Relaxed structures: P63/mmc Cd(0001) on Fm-3m PoO2(111)

7 cells of Cd(0001) on 4 of PoO2(111), with [41-50] along [10-1]; the film is strained by −2.5% and −2.5% in the plane and +5.4% along its normal. The learned potential PET-MAD placed the film on the substrate, for up to three pairs of terminations. DFT then relaxed up to 6 Å on each side of the interface, with the rest of the substrate held and the rest of the film rigid, and the same atoms of each slab alone.

The strained slab of P63/mmc Cd(0001) alone (Cd35), relaxed in r2SCAN+rVV10:
35
Lattice="7.6918 0 0 -3.8459 6.6613 0 0 0 25.6" pbc="T T F"
Cd 3.684 0.499 6.97
Cd 6.43 1.45 6.989
Cd 1.486 2.4 6.984
Cd 4.232 3.353 6.982
Cd -0.711 4.305 7.001
Cd 2.036 5.257 7.016
Cd -2.908 6.207 6.957
Cd 5.335 0.169 9.928
Cd 0.39 1.117 9.9
Cd 3.137 2.071 9.895
Cd 5.886 3.019 9.894
Cd 0.94 3.97 9.903
Cd 3.69 4.926 9.927
Cd -1.257 5.876 9.889
Cd 3.69 0.489 12.798
Cd 6.437 1.441 12.798
Cd 1.493 2.393 12.798
Cd 4.24 3.344 12.798
Cd -0.705 4.296 12.798
Cd 2.042 5.247 12.798
Cd -2.903 6.199 12.798
Cd 5.344 0.17 15.72
Cd 0.399 1.122 15.72
Cd 3.146 2.074 15.72
Cd 5.893 3.025 15.72
Cd 0.948 3.977 15.72
Cd 3.696 4.928 15.72
Cd -1.249 5.88 15.72
Cd 3.692 0.49 18.642
Cd 6.439 1.442 18.642
Cd 1.494 2.393 18.642
Cd 4.242 3.345 18.642
Cd -0.703 4.296 18.642
Cd 2.044 5.248 18.642
Cd -2.901 6.199 18.642
